Relaxed surfaces of MgZr3N (Pmn21)

Miller indices refer to the conventional cell with roughly a = 6.5 Å, b = 5.7 Å, c = 5.2 Å. A slab's termination, or an adsorbate's site, needn't be the most stable one. Unless it was free, the lattice is the bulk crystal's, which may come from another functional.

A (211) slab (10 Mg, 10 N and 30 Zr atoms), relaxed in r2SCAN with the first 16 atoms held:
50
Lattice="7.6679 0 0 -0.5457 9.9864 0 0 0 26.2532" pbc="T T F"
N 4.615 0.826 11.045
Mg 6.964 0.512 11.308
Zr 0.967 7.956 11.313
Zr 5.074 2.996 11.353
Zr 2.924 5.424 11.376
N 6.634 4.184 12.418
Zr 4.501 0.637 13.266
Zr 0.394 5.663 13.306
Mg 2.498 3.028 13.389
Zr 5.948 8.066 13.351
N 0.508 7.883 13.504
Zr 1.513 0.067 13.812
Zr 7.031 2.495 13.835
Zr 5.074 5.027 13.772
Mg 2.857 7.57 13.767
N 3.073 1.255 14.877
N 6.678 0.166 8.192
Zr 0.417 1.594 8.43
N 0.412 3.769 8.543
Zr 3.909 6.491 8.538
Mg 1.867 8.83 8.535
Zr 5.991 3.966 8.552
Zr 4.904 0.899 8.858
Mg 2.845 3.516 8.854
Zr 0.955 5.856 8.93
Zr 6.407 8.275 8.95
N 2.517 7.13 9.968
Zr 2.361 1.035 10.877
Zr 0.392 3.587 10.853
Mg 6.037 5.956 10.94
Zr 3.947 8.595 10.875
Zr 0.404 7.691 15.727
Mg 6.611 0.105 15.801
Zr 4.532 2.719 15.751
Zr 2.385 5.137 15.927
N 4.628 4.943 15.986
Zr 1.47 2.11 16.194
Mg 7.006 4.635 16.228
Zr 5.044 7.136 16.229
Zr 2.917 9.584 16.332
N 6.614 8.323 17.293
Zr 4.609 4.744 18.125
Zr 6.52 2.106 18.197
Zr 0.361 9.825 18.214
Mg 2.484 7.204 18.306
N 1.06 2.038 18.511
Zr 5.064 9.179 18.546
Zr 1.309 4.087 18.6
Mg 3.391 1.788 18.663
Zr 7.033 6.759 18.684

A (021) slab (10 Mg, 10 N and 30 Zr atoms), relaxed in r2SCAN with the first 19 atoms held:
50
Lattice="6.4211 0 0 0 11.8623 0 0 0 26.2152" pbc="T T F"
N 0 11.75 11.299
Mg 0 9.658 12.444
Zr 1.631 3.585 12.533
Zr 4.79 3.585 12.533
Zr 3.211 9.629 12.566
Zr 1.579 0.502 12.752
Zr 4.842 0.502 12.752
N 3.211 2.035 12.823
Zr 0 6.523 12.828
Mg 3.211 6.437 12.919
N 0 4.492 13.771
Mg 0 2.4 14.916
Zr 3.211 2.371 15.038
Zr 1.631 8.189 15.005
Zr 4.79 8.189 15.005
Zr 1.579 5.106 15.224
Zr 4.842 5.106 15.224
N 3.211 6.639 15.295
Zr 0 11.127 15.3
Mg 0 0.523 7.565
N 3.211 4.726 7.66
Zr 1.582 6.219 7.687
Zr 4.839 6.219 7.687
Zr 3.211 0.496 7.77
Zr 0 9.061 7.918
Zr 1.694 3.153 8.02
Zr 4.727 3.153 8.02
Mg 3.211 9.042 8.015
N 0 7.091 8.901
Mg 0 5.044 9.999
Zr 3.211 5.019 10.042
Zr 1.64 10.847 10.012
Zr 4.782 10.847 10.012
Zr 1.588 7.757 10.316
Zr 4.833 7.757 10.316
Zr 0 1.902 10.364
N 3.211 9.304 10.39
Mg 3.211 1.849 10.472
Mg 3.211 11.042 15.332
N 0 9.073 16.268
Zr 1.629 0.914 17.416
Zr 4.792 0.914 17.416
Zr 3.211 6.946 17.433
Mg 0 7.067 17.386
Zr 1.631 9.703 17.614
Zr 4.79 9.703 17.614
Mg 3.211 3.735 17.703
N 3.211 11.231 17.726
Zr 0 3.908 17.795
N 0 2.003 18.191

A (010) slab (6 Mg, 6 N and 18 Zr atoms), relaxed in r2SCAN:
30
Lattice="5.2255 0 0 0 6.4211 0 0 0 30.1347" pbc="T T F"
Zr 2.625 0 7.565
Mg 2.593 3.211 7.649
Zr 5.109 1.595 8.674
Zr 5.109 4.826 8.674
N 1.324 0 9.244
N 3.906 3.211 9.591
Zr 2.534 1.588 10.273
Zr 2.534 4.833 10.273
Mg 5.213 0 11.331
Zr 0.035 3.211 11.386
Zr 2.634 0 13.121
Mg 2.6 3.211 13.222
Zr 5.132 1.628 14.242
Zr 5.132 4.793 14.242
N 1.29 0 14.909
N 3.903 3.211 15.226
Zr 2.519 1.583 15.893
Zr 2.519 4.838 15.893
Mg 5.213 0 16.913
Zr 0.022 3.211 17.014
Zr 2.648 0 18.749
Mg 2.601 3.211 18.804
Zr 5.147 1.623 19.862
Zr 5.147 4.798 19.862
N 1.294 0 20.543
N 3.936 3.211 20.891
Zr 2.497 1.616 21.461
Zr 2.497 4.806 21.461
Mg 5.205 0 22.486
Zr 0.012 3.211 22.57

A (101) slab (6 Mg, 6 N and 18 Zr atoms), relaxed in r2SCAN with the first 10 atoms held:
30
Lattice="5.6116 0 0 0 8.2787 0 0 0 26.1933" pbc="T T F"
Zr 1.98 1.324 11.553
N 2.969 3.324 11.597
Zr 3.631 5.463 11.553
N 2.642 7.463 11.597
Zr 4.762 2.476 12.639
Zr 0.85 6.615 12.639
Zr 1.98 3.774 13.547
Zr 3.631 7.913 13.547
Mg 0.971 0.847 14.64
Mg 4.641 4.987 14.64
Zr 3.425 0.518 7.503
Zr 2.186 4.657 7.503
N 2.425 2.524 7.697
N 3.187 6.664 7.697
Zr 0.789 1.623 8.649
Zr 4.823 5.763 8.649
Zr 3.673 2.936 9.505
Zr 1.939 7.075 9.505
Mg 4.624 0.01 10.611
Mg 0.987 4.149 10.611
N 2.932 0.017 15.634
Zr 3.66 2.15 15.608
N 2.679 4.156 15.634
Zr 1.952 6.29 15.608
Zr 0.866 3.338 16.701
Zr 4.745 7.477 16.701
Zr 1.97 0.399 17.505
Zr 3.641 4.538 17.505
Mg 4.753 1.68 18.577
Mg 0.859 5.819 18.577

A (110) slab (6 Mg, 6 N and 18 Zr atoms), relaxed in r2SCAN:
30
Lattice="5.2255 0 0 0 8.5277 0 0 0 27.0258" pbc="T T F"
Mg 5.166 7.93 7.508
Zr 2.726 5.747 7.826
Zr 5.163 2.626 8.596
N 4.017 4.419 8.57
Zr 2.526 0.496 8.903
Zr 0.197 5.652 9.625
Zr 2.493 3.588 9.991
N 1.223 1.761 10.159
Zr 5.031 0.149 10.756
Mg 2.647 6.731 11.045
Mg 5.167 3.093 11.739
Zr 2.446 1.165 11.992
N 3.87 8.04 12.584
Zr 5.135 6.23 12.839
Zr 2.578 4.215 13.155
Zr 5.191 0.753 13.871
Zr 2.522 7.266 14.187
N 1.257 5.456 14.442
Zr 5.059 3.803 15.034
Mg 2.554 1.875 15.287
Mg 0.034 6.765 15.981
Zr 2.418 4.819 16.27
N 3.836 3.207 16.867
Zr 5.106 1.38 17.034
Zr 2.81 7.844 17.4
Zr 5.139 4.472 18.122
Zr 2.55 2.342 18.43
N 1.404 0.549 18.456
Zr 0.113 7.749 19.2
Mg 2.553 5.565 19.518

A (001) slab (6 Mg, 6 N and 18 Zr atoms), relaxed in r2SCAN with the first 10 atoms held:
30
Lattice="5.6116 0 0 0 6.4211 0 0 0 29.4073" pbc="T T F"
N 2.969 3.211 12.725
Mg 4.641 0 14.037
Zr 1.98 1.631 13.954
Zr 1.98 4.79 13.954
Zr 4.762 3.211 14.069
N 2.642 0 15.338
Zr 3.631 1.579 16.567
Mg 0.971 3.211 16.649
Zr 3.631 4.842 16.567
Zr 0.85 0 16.682
N 2.964 3.211 7.832
Zr 1.989 1.627 8.67
Zr 1.989 4.794 8.67
Mg 4.62 0 8.885
Zr 4.704 3.211 8.89
N 2.633 0 10.089
Zr 3.621 1.588 11.327
Zr 3.621 4.833 11.327
Zr 0.868 0 11.44
Mg 0.98 3.211 11.421
N 2.979 3.211 17.962
Mg 4.675 0 19.21
Zr 1.959 1.628 19.186
Zr 1.959 4.793 19.186
Zr 4.705 3.211 19.399
N 2.639 0 20.504
Zr 3.676 1.458 21.738
Zr 3.676 4.963 21.738
Zr 0.833 0 21.867
Mg 0.95 3.211 21.852

A (121) slab (10 Mg, 10 N and 30 Zr atoms), relaxed in r2SCAN with the first 20 atoms held:
50
Lattice="8.2787 0 0 1.682 9.8589 0 0 0 26.2544" pbc="T T F"
N 9.146 9.179 11.046
Zr 7.456 5.497 11.074
N 5.006 8.992 11.314
Mg 0.847 2.773 11.404
Zr 3.774 1.299 11.611
Zr 7.145 8.58 11.834
Mg 1.688 7.211 12.114
Zr 3.317 4.529 12.472
Zr 6.304 2.993 12.783
Zr 7.913 0.36 12.968
N 4.165 2.652 13.353
Zr 4.158 8.829 13.381
N 8.304 2.466 13.621
Mg 5.828 6.106 13.711
Zr 8.754 4.632 13.918
Zr 2.165 2.053 14.141
Mg 4.987 0.684 14.421
Zr 8.297 7.861 14.779
Zr 3.006 6.325 15.09
Zr 4.615 3.692 15.275
Mg 8.069 0.555 7.557
Zr 3.417 7.769 7.962
Zr 6.258 6.135 8.34
Zr 7.989 3.604 8.622
N 4.113 5.976 8.677
Zr 2.195 2.103 8.857
N 8.35 5.709 8.906
Mg 5.881 9.308 9.106
Zr 8.87 7.822 9.313
Zr 2.184 5.243 9.464
Mg 4.953 3.848 9.813
Zr 6.641 1.162 10.177
Zr 3.032 9.534 10.464
Zr 4.604 6.904 10.718
Zr 7.47 2.273 15.68
N 9.174 5.958 15.719
Mg 2.544 9.432 15.915
N 5.016 5.814 15.952
Zr 5.545 7.983 16.191
Zr 7.155 5.361 16.403
Mg 1.692 4.041 16.75
Zr 3.292 1.433 17.128
Zr 7.968 9.652 17.401
Zr 1.391 7.086 17.554
N 5.782 9.499 17.735
Zr 4.205 5.711 17.888
N 1.784 9.121 18.139
Mg 5.974 2.953 18.189
Zr 0.494 1.319 18.343
Zr 3.924 8.798 18.614

A (111) slab (8 Mg, 8 N and 24 Zr atoms), relaxed in r2SCAN with the first 16 atoms held:
40
Lattice="7.6679 0 0 3.5611 7.4736 0 0 0 27.5455" pbc="T T F"
Zr 1.513 0.746 11.563
Zr 10.055 6.19 11.781
N 4.615 6.069 11.986
N 3.073 2.218 12.177
Mg 6.964 5.859 12.337
Zr 4.501 3.907 12.529
Zr 9.18 3.459 13.179
Mg 6.605 1.445 13.474
Zr 3.469 1.09 14.071
Zr 4.501 6.621 14.145
Zr 9.18 6.263 14.848
Zr 6.494 4.234 15.067
N 8.721 4.112 15.271
N 7.18 0.261 15.463
Mg 3.403 3.902 15.623
Zr 0.94 1.95 15.815
Zr 7.872 3.328 7.571
Zr 2.743 4.279 7.673
Zr 5.09 2.692 8.391
Zr 2.452 0.995 8.51
N 4.516 0.575 8.648
Mg 6.963 0.371 8.953
N 6.612 4.32 8.965
Zr 8.081 5.948 9.154
Zr 4.975 5.471 9.826
Mg 2.439 3.378 10.365
Zr 7.036 3.031 10.764
Zr 4.499 1.097 10.9
Zr 5.618 1.526 16.419
Mg 6.584 6.973 16.672
Zr 3.402 6.628 17.39
Zr 8.559 4.67 17.463
Zr 5.569 4.319 18.106
Zr 3.009 2.202 18.318
N 5.157 2.187 18.561
N 7.1 5.863 18.631
Mg 7.511 1.959 18.859
Zr 5 0.026 18.996
Zr 5.615 7.039 19.529
Mg 3.023 5.07 19.863

A (121) slab (10 Mg, 10 N and 30 Zr atoms), relaxed in r2SCAN with the first 17 atoms held:
50
Lattice="8.2787 0 0 1.682 9.8589 0 0 0 26.1766" pbc="T T F"
Mg 9.126 5.967 11.045
Zr 3.774 4.493 11.253
Zr 5.463 1.915 11.475
Mg 8.285 0.546 11.756
Zr 3.317 7.723 12.114
Zr 6.304 6.187 12.425
Zr 7.913 3.554 12.61
Zr 2.476 2.164 13.023
N 4.165 5.846 12.994
N 8.304 5.66 13.263
Mg 5.828 9.3 13.352
Zr 8.754 7.826 13.56
Zr 2.165 5.247 13.782
Mg 4.987 3.879 14.063
Zr 6.615 1.197 14.421
Zr 3.006 9.519 14.732
Zr 4.615 6.886 14.917
Zr 1.714 1.068 7.654
Zr 7.963 6.943 7.864
Zr 6.185 9.298 7.973
N 4.04 9.096 8.318
Zr 1.667 5.089 8.458
N 8.331 8.891 8.558
Mg 4.164 2.656 8.746
Zr 7.131 1.134 8.957
Zr 2.147 8.368 9.114
Mg 4.961 6.99 9.454
Zr 6.832 4.36 9.744
Zr 1.359 2.787 10.149
Zr 2.93 0.217 10.358
N 7.474 2.513 10.653
Zr 7.43 8.679 10.688
N 3.369 2.331 11.001
Zr 7.452 5.475 15.308
N 9.165 9.17 15.368
Mg 0.887 2.789 15.549
N 5.01 9.015 15.561
Zr 3.814 1.326 15.795
Zr 7.131 8.578 16.087
Mg 1.706 7.232 16.386
Zr 3.361 4.546 16.787
Zr 6.352 3.028 17.042
Zr 7.981 0.479 17.183
N 4.196 2.715 17.516
Zr 4.199 8.908 17.542
N 8.429 2.526 17.756
Mg 6.011 6.178 17.845
Zr 8.829 4.587 17.936
Zr 2.238 2.115 18.267
Mg 5.015 0.678 18.484

A (210) slab (8 Mg, 8 N and 24 Zr atoms), relaxed in r2SCAN:
40
Lattice="5.2255 0 0 0 12.9303 0 0 0 25.9845" pbc="T T F"
N 4.192 12.187 8.069
Mg 5.185 7.253 8.325
Zr 0.027 10.486 8.322
Zr 0.065 0.871 8.388
Zr 5.093 4.11 8.506
Mg 2.612 2.454 9.282
Zr 2.584 8.835 9.301
Zr 2.519 11.995 9.267
Zr 2.575 5.584 9.376
N 1.232 10.365 10.13
N 3.859 4.116 10.276
Zr 5.104 2.488 11.122
Zr 0.036 5.76 11.051
Mg 5.175 12.077 11.146
Zr 5.059 8.987 11.195
Zr 2.596 0.727 12.011
Zr 2.46 10.419 12.033
Zr 2.511 3.948 12.062
Mg 2.561 7.289 12.093
N 1.263 2.294 12.879
N 3.876 9.042 13.105
Mg 5.173 4.046 13.891
Zr 5.123 7.388 13.922
Zr 5.072 0.917 13.951
Zr 5.209 10.609 13.973
Zr 2.446 2.349 14.789
Mg 2.562 12.189 14.838
Zr 2.648 5.576 14.933
Zr 2.492 8.848 14.863
N 1.246 7.22 15.708
N 3.845 0.971 15.855
Zr 5.188 5.751 16.609
Zr 5.197 2.5 16.683
Mg 0 8.882 16.702
Zr 5.132 12.271 16.718
Zr 2.48 7.226 17.478
Zr 2.678 10.465 17.597
Zr 2.64 0.85 17.662
Mg 2.572 4.083 17.66
N 1.579 12.079 17.915

A (021) slab (20 Mg, 20 N and 60 Zr atoms), relaxed in r2SCAN with the first 32 atoms held:
100
Lattice="11.8623 0 0 0 12.8423 0 0 0 27.36" pbc="T T F"
Zr 3.157 1.579 11.424
Zr 3.157 4.842 11.424
Zr 3.157 8 11.424
Zr 3.157 11.263 11.424
Zr 9.178 0 11.501
N 4.69 3.211 11.496
Zr 9.178 6.421 11.501
N 4.69 9.632 11.496
Mg 9.092 3.211 11.592
Mg 9.092 9.632 11.592
N 7.146 0 12.444
N 7.146 6.421 12.444
Mg 5.054 0 13.589
Mg 5.054 6.421 13.589
Zr 10.844 1.631 13.678
Zr 5.026 3.211 13.711
Zr 10.844 4.79 13.678
Zr 10.844 8.053 13.678
Zr 5.026 9.632 13.711
Zr 10.844 11.211 13.678
Zr 7.761 1.579 13.896
Zr 7.761 4.842 13.896
Zr 7.761 8 13.896
Zr 7.761 11.263 13.896
Zr 1.919 0 13.973
N 9.294 3.211 13.968
Zr 1.919 6.421 13.973
N 9.294 9.632 13.968
Mg 1.834 3.211 14.064
Mg 1.834 9.632 14.064
N 11.75 0 14.916
N 11.75 6.421 14.916
Mg 7.848 0 8.726
N 0.214 3.303 8.745
Mg 7.764 6.421 8.711
N 0.214 9.54 8.745
Zr 1.698 1.634 8.811
Zr 1.652 4.883 8.762
Zr 1.652 7.959 8.762
Zr 1.698 11.208 8.811
Zr 10.475 1.818 8.933
Zr 7.729 3.292 8.879
Zr 7.729 9.551 8.879
Zr 10.475 11.024 8.933
Zr 4.535 0 9.044
Zr 4.514 6.421 9.036
Mg 4.471 3.224 9.152
Zr 10.428 4.797 9.158
Zr 10.428 8.045 9.158
Mg 4.471 9.618 9.152
N 9.893 0 9.577
N 2.496 0 9.986
N 2.54 6.421 10.017
Mg 0.439 0 11.074
Zr 0.417 3.23 11.147
Mg 0.463 6.421 11.135
Zr 0.417 9.613 11.147
Zr 6.244 1.641 11.165
Zr 6.241 4.781 11.163
Zr 6.241 8.061 11.163
Zr 6.244 11.201 11.165
Mg 9.633 0 16.073
Zr 3.594 4.796 16.143
Mg 9.663 6.421 16.101
Zr 3.594 8.047 16.143
Zr 3.596 1.63 16.151
Zr 9.615 3.185 16.174
Zr 9.615 9.657 16.174
Zr 3.596 11.212 16.151
Zr 0.483 1.537 16.421
Zr 0.482 4.864 16.41
Zr 0.482 7.978 16.41
Zr 0.483 11.305 16.421
Zr 6.549 0 16.467
Mg 6.446 3.207 16.468
Zr 6.499 6.421 16.451
Mg 6.446 9.636 16.468
N 2.05 3.216 16.559
N 2.05 9.626 16.559
N 4.494 0 17.376
N 4.473 6.421 17.423
Zr 8.187 1.651 18.543
Zr 8.179 4.785 18.537
Zr 8.179 8.058 18.537
Zr 8.187 11.191 18.543
Mg 2.42 0 18.574
Zr 2.378 3.215 18.618
Mg 2.491 6.421 18.568
Zr 2.378 9.627 18.618
Zr 11.052 0 18.791
Zr 5.125 1.612 18.762
Zr 5.112 4.776 18.762
Zr 5.112 8.066 18.762
Zr 5.125 11.231 18.762
N 6.651 3.184 18.866
Mg 10.976 3.191 18.883
N 6.651 9.659 18.866
Mg 10.976 9.651 18.883
Zr 11.178 6.421 18.964
N 9.261 6.421 19.311

A (212) slab (12 Mg, 12 N and 36 Zr atoms), relaxed in r2SCAN with the first 20 atoms held:
60
Lattice="8.2787 0 0 -3.2983 11.9326 0 0 0 25.216" pbc="T T F"
Zr 3.774 4.418 11.312
Mg 4.987 7.565 11.338
Zr -1.974 10.395 11.343
Zr 2.476 1.494 11.403
N 4.165 9.788 11.609
N 0.026 9.48 11.72
Zr -0.366 2.865 11.873
Zr 2.165 8.843 11.904
Mg 0.847 5.739 11.998
Zr 3.317 11.827 11.981
Mg 4.987 2.287 13.244
Zr 6.304 5.117 13.249
Zr 0.475 11.072 13.218
Zr -0.822 8.148 13.309
N 4.165 4.51 13.515
N 0.026 4.202 13.626
Zr 2.165 3.565 13.81
Zr 4.615 9.52 13.779
Mg 0.847 0.461 13.904
Zr 3.317 6.549 13.887
Zr 5.711 0.124 7.728
Zr 7.049 3.077 7.712
Mg -0.048 6.246 7.682
N -0.856 8.499 7.749
Zr 1.393 9.005 7.655
Zr 5.423 7.61 8.049
N 3.341 8.143 8.106
Zr 3.043 1.49 8.182
Mg 4.168 4.37 8.24
Zr -1.553 10.431 8.191
Mg 0.049 0.895 9.434
Zr 3.814 9.842 9.413
Zr 1.33 3.725 9.454
Zr 2.491 6.8 9.498
N -0.782 3.07 9.712
N 3.361 2.811 9.798
Zr 5.472 2.136 10.021
Zr 6.594 5.174 9.997
Zr -0.364 8.151 9.996
Mg 0.833 11.02 10.098
Zr 0.502 5.842 15.122
Mg 1.747 8.924 15.149
Zr 2.978 11.842 15.163
Zr -0.788 2.958 15.301
N 0.876 11.124 15.403
N 4.964 10.883 15.578
Zr 4.585 4.238 15.682
Mg 5.837 7.16 15.72
Zr -1.137 10.182 15.694
Zr 3.228 1.247 15.787
Zr 0.52 0.506 16.982
Mg 1.663 3.758 17.028
Zr 3.126 6.588 17.103
Zr 4.181 9.651 17.113
N 5.037 5.646 17.223
N 1.031 6.071 17.361
Zr 1.182 10.846 17.447
Mg 5.831 1.85 17.564
Zr -1.271 5.111 17.555
Zr -0.035 7.825 17.6
